Relaxed surfaces of LiSc2AlZn4 (P4/mmm)

Miller indices refer to the conventional cell with roughly a = 4.5 Å, c = 6.4 Å. A slab's termination, or an adsorbate's site, needn't be the most stable one. Unless it was free, the lattice is the bulk crystal's, which may come from another functional.

A (100) slab (3 Al, 3 Li, 6 Sc and 12 Zn atoms), relaxed in PBEsol with the first 8 atoms held:
24
Lattice="4.4781 0 0 0 6.3047 0 0 0 26.0952" pbc="T T F"
Li 0 0 11.928
Zn 2.239 1.537 11.928
Sc 0 3.152 11.928
Zn 2.239 4.767 11.928
Sc 2.239 0 14.167
Zn 0 1.537 14.167
Al 2.239 3.152 14.167
Zn 0 4.767 14.167
Li 0 0 7.321
Zn 2.239 1.613 7.452
Sc 0 3.152 7.534
Zn 2.239 4.692 7.452
Sc 2.239 0 9.645
Zn 0 1.5 9.678
Al 2.239 3.152 9.73
Zn 0 4.805 9.678
Li 0 0 16.431
Zn 2.239 1.52 16.432
Sc 0 3.152 16.368
Zn 2.239 4.785 16.432
Al 2.239 3.152 18.594
Sc 2.239 0 18.71
Zn 0 1.633 18.771
Zn 0 4.672 18.771

A (112) slab (5 Al, 5 Li, 10 Sc and 20 Zn atoms), relaxed in PBEsol:
40
Lattice="6.333 0 0 0 8.9362 0 0 0 23.8912" pbc="T T F"
Zn 1.881 0.1 7.101
Zn 4.452 0.1 7.101
Li 3.166 6.585 7.377
Sc 0 7.037 7.403
Sc 0 2.033 7.496
Al 3.166 2.44 7.541
Zn 1.322 4.507 7.639
Zn 5.011 4.507 7.639
Zn 1.476 6.615 9.623
Zn 4.857 6.615 9.623
Sc 3.166 8.815 9.578
Al 0 0.004 9.699
Sc 3.166 4.523 9.734
Zn 1.648 2.241 9.765
Zn 4.685 2.241 9.765
Li 0 4.384 9.884
Zn 1.644 0.015 11.914
Zn 4.689 0.015 11.914
Sc 0 2.204 11.946
Li 3.166 2.204 11.946
Sc 0 6.672 11.946
Al 3.166 6.672 11.946
Zn 1.644 4.393 11.978
Zn 4.689 4.393 11.978
Li 0 0.024 14.007
Zn 1.648 2.167 14.126
Zn 4.685 2.167 14.126
Al 0 4.404 14.192
Sc 3.166 8.821 14.158
Sc 3.166 4.529 14.313
Zn 1.476 6.729 14.268
Zn 4.857 6.729 14.268
Al 3.166 1.969 16.35
Zn 1.322 8.838 16.253
Zn 5.011 8.838 16.253
Sc 0 2.375 16.395
Sc 0 6.307 16.489
Li 3.166 6.76 16.514
Zn 1.881 4.309 16.791
Zn 4.452 4.309 16.791

A (113) slab (12 Al, 12 Li, 24 Sc and 48 Zn atoms), relaxed in PBEsol:
96
Lattice="6.333 0 0 0 22.8025 0 0 0 25.4061" pbc="T T F"
Sc 3.166 21.732 7.532
Al 0 22.266 7.726
Zn 1.29 12.472 8.073
Zn 5.043 12.472 8.073
Li 0 3.322 8.204
Li 3.166 14.844 8.188
Zn 1.884 1.305 8.253
Zn 4.449 1.305 8.253
Zn 1.302 5.893 8.285
Zn 5.031 5.893 8.285
Sc 0 14.983 8.262
Sc 3.166 3.881 8.395
Zn 1.563 17.233 8.506
Zn 4.77 17.233 8.506
Sc 0 19.533 8.827
Al 3.166 19.35 9.096
Sc 3.166 7.691 9.263
Al 0 7.981 9.327
Zn 1.613 10.155 9.407
Zn 4.72 10.155 9.407
Zn 1.639 21.549 9.828
Zn 4.694 21.549 9.828
Sc 3.166 12.311 10.095
Sc 0 0.927 10.293
Li 0 12.216 10.282
Li 3.166 0.78 10.424
Zn 1.553 14.484 10.402
Zn 4.78 14.484 10.402
Zn 1.706 2.991 10.486
Zn 4.627 2.991 10.486
Sc 0 5.177 10.656
Sc 3.166 16.685 10.722
Al 0 16.679 10.807
Al 3.166 5.263 10.992
Zn 1.508 18.909 11.157
Zn 4.825 18.909 11.157
Zn 1.498 7.382 11.545
Zn 4.834 7.382 11.545
Li 3.166 9.543 11.705
Sc 0 9.692 11.739
Li 0 21.035 11.948
Sc 3.166 20.948 12.027
Zn 1.591 0.363 12.431
Zn 4.742 0.363 12.431
Zn 1.75 11.7 12.352
Zn 4.583 11.7 12.352
Sc 0 13.908 12.603
Al 0 2.578 12.746
Al 3.166 14.006 12.66
Sc 3.166 2.676 12.803
Zn 1.576 16.221 12.975
Zn 4.757 16.221 12.975
Zn 1.417 4.884 13.054
Zn 4.916 4.884 13.054
Sc 0 18.438 13.38
Li 3.166 18.351 13.458
Sc 3.166 6.892 13.667
Li 0 7.041 13.701
Zn 1.668 9.201 13.861
Zn 4.665 9.201 13.861
Zn 1.658 20.478 14.249
Zn 4.675 20.478 14.249
Al 0 11.321 14.415
Al 3.166 22.708 14.599
Sc 0 22.702 14.684
Sc 3.166 11.407 14.75
Zn 1.461 13.593 14.92
Zn 4.872 13.593 14.92
Zn 1.614 2.1 15.004
Zn 4.719 2.1 15.004
Li 0 15.804 14.982
Li 3.166 4.368 15.124
Sc 3.166 15.657 15.113
Sc 0 4.273 15.311
Zn 1.527 17.837 15.578
Zn 4.806 17.837 15.578
Zn 1.553 6.428 15.999
Zn 4.78 6.428 15.999
Al 3.166 8.603 16.079
Sc 0 8.893 16.143
Al 0 20.036 16.31
Sc 3.166 19.853 16.579
Zn 1.603 22.154 16.9
Zn 4.73 22.154 16.9
Sc 0 12.703 17.011
Sc 3.166 1.601 17.144
Zn 1.865 10.69 17.121
Zn 4.468 10.69 17.121
Li 0 1.739 17.218
Li 3.166 13.262 17.202
Zn 1.283 15.279 17.153
Zn 5.05 15.279 17.153
Zn 1.876 4.111 17.333
Zn 4.457 4.111 17.333
Al 3.166 17.12 17.681
Sc 0 17.654 17.874

A (001) slab (2 Al, 2 Li, 4 Sc and 8 Zn atoms), relaxed in PBEsol with the first 8 atoms held:
16
Lattice="4.4781 0 0 0 4.4781 0 0 0 25.8944" pbc="T T F"
Li 0 0 10.602
Sc 2.239 2.239 10.602
Zn 2.239 0 12.14
Zn 0 2.239 12.14
Sc 0 0 13.755
Al 2.239 2.239 13.755
Zn 2.239 0 15.37
Zn 0 2.239 15.37
Sc 0 0 7.312
Al 2.239 2.239 7.468
Zn 2.239 0 8.975
Zn 0 2.239 8.975
Sc 2.239 2.239 16.908
Li 0 0 16.957
Zn 2.239 0 18.569
Zn 0 2.239 18.569

A (111) slab (8 Al, 8 Li, 16 Sc and 32 Zn atoms), relaxed in PBEsol:
64
Lattice="6.333 0 0 0 14.1104 0 0 0 26.2186" pbc="T T F"
Sc 3.166 0.08 7.546
Li 0 13.935 7.525
Zn 1.782 11.865 8.153
Zn 4.551 11.865 8.153
Zn 1.314 5.066 8.278
Zn 5.019 5.066 8.278
Al 3.166 2.885 8.855
Sc 3.166 9.567 8.949
Al 0 9.871 8.873
Sc 0 2.746 8.953
Zn 1.306 7.517 9.19
Zn 5.026 7.517 9.19
Zn 1.647 0.703 9.594
Zn 4.686 0.703 9.594
Sc 0 12.706 10.143
Sc 3.166 5.773 10.228
Li 3.166 12.661 10.322
Li 0 5.565 10.491
Zn 1.678 3.562 11.048
Zn 4.655 3.562 11.048
Zn 1.536 10.586 11.003
Zn 4.797 10.586 11.003
Sc 0 8.31 11.579
Al 0 1.409 11.709
Al 3.166 8.441 11.692
Sc 3.166 1.348 11.775
Zn 1.54 13.287 12.33
Zn 4.793 13.287 12.33
Zn 1.688 6.281 12.48
Zn 4.645 6.281 12.48
Sc 0 4.219 13.109
Li 0 11.26 13.058
Sc 3.166 11.262 13.109
Li 3.166 4.221 13.16
Zn 1.479 9.2 13.739
Zn 4.854 9.2 13.739
Zn 1.627 2.194 13.889
Zn 4.706 2.194 13.889
Sc 0 0.022 14.444
Al 0 7.04 14.527
Al 3.166 14.072 14.509
Sc 3.166 7.171 14.64
Zn 1.631 4.895 15.216
Zn 4.702 4.895 15.216
Zn 1.489 11.919 15.171
Zn 4.844 11.919 15.171
Li 3.166 9.916 15.727
Li 0 2.819 15.896
Sc 0 9.708 15.99
Sc 3.166 2.775 16.075
Zn 1.519 0.667 16.624
Zn 4.814 0.667 16.624
Zn 1.86 7.964 17.029
Zn 4.473 7.964 17.029
Al 3.166 5.61 17.346
Sc 0 5.914 17.269
Sc 3.166 12.735 17.266
Al 0 12.596 17.364
Zn 1.852 10.415 17.941
Zn 4.481 10.415 17.941
Zn 1.384 3.616 18.065
Zn 4.949 3.616 18.065
Sc 0 1.29 18.672
Li 3.166 1.546 18.693

A (312) slab (8 Al, 8 Li, 16 Sc and 32 Zn atoms), relaxed in PBEsol:
64
Lattice="8.9362 0 0 -0.04 10.9526 0 0 0 23.9741" pbc="T T F"
Li 6.74 3.657 7.254
Zn 6.713 6.381 7.523
Sc 2.197 9.12 7.527
Zn 6.626 0.921 7.632
Zn 2.185 6.357 7.563
Sc 6.692 9.162 7.635
Zn 2.272 0.937 7.775
Al 2.183 3.599 7.769
Zn 4.432 4.939 8.071
Zn -0.007 4.846 8.416
Zn 0.015 10.325 8.546
Zn 4.399 10.403 8.496
Li 4.442 7.479 8.642
Sc 8.858 2.04 8.714
Al -0.008 7.465 8.71
Sc 4.512 2.2 8.808
Sc 6.61 5.322 9.937
Li 2.244 0.034 10.137
Al 6.713 0.008 10.118
Sc 2.3 5.467 10.1
Zn 2.203 8.205 10.06
Zn 6.745 2.661 10.242
Zn 6.699 8.045 10.156
Zn 2.185 2.679 10.299
Sc 4.444 9.223 11.093
Sc -0.014 9.272 11.189
Zn 4.411 1.012 11.337
Zn 0.062 1.133 11.3
Li 8.915 3.767 11.316
Zn 4.566 6.52 11.284
Zn 8.83 6.462 11.28
Al 4.469 3.709 11.407
Al 2.224 7.268 12.567
Zn 2.281 9.965 12.637
Zn 2.126 4.458 12.69
Zn 6.798 4.516 12.694
Li 6.713 7.21 12.658
Zn 6.63 9.844 12.674
Sc 6.706 1.705 12.785
Sc 2.248 1.754 12.881
Zn 4.508 8.298 13.675
Zn 8.883 8.317 13.732
Zn -0.007 2.932 13.818
Li 4.449 10.943 13.837
Al 0.019 0.017 13.856
Zn 4.489 2.772 13.914
Sc 4.392 5.51 13.874
Sc 0.082 5.656 14.037
Sc 2.18 8.778 15.166
Li 2.25 3.498 15.332
Al 6.7 3.512 15.264
Sc 6.771 8.937 15.26
Zn 6.678 0.652 15.429
Zn 2.293 0.575 15.478
Zn 6.699 6.131 15.558
Zn 2.26 6.038 15.903
Al 4.51 7.378 16.205
Zn 4.42 10.041 16.199
Sc 0.001 1.815 16.339
Zn 0.066 10.056 16.342
Sc 4.495 1.857 16.447
Zn 4.508 4.62 16.411
Zn 8.915 4.596 16.452
Li 8.889 7.32 16.72
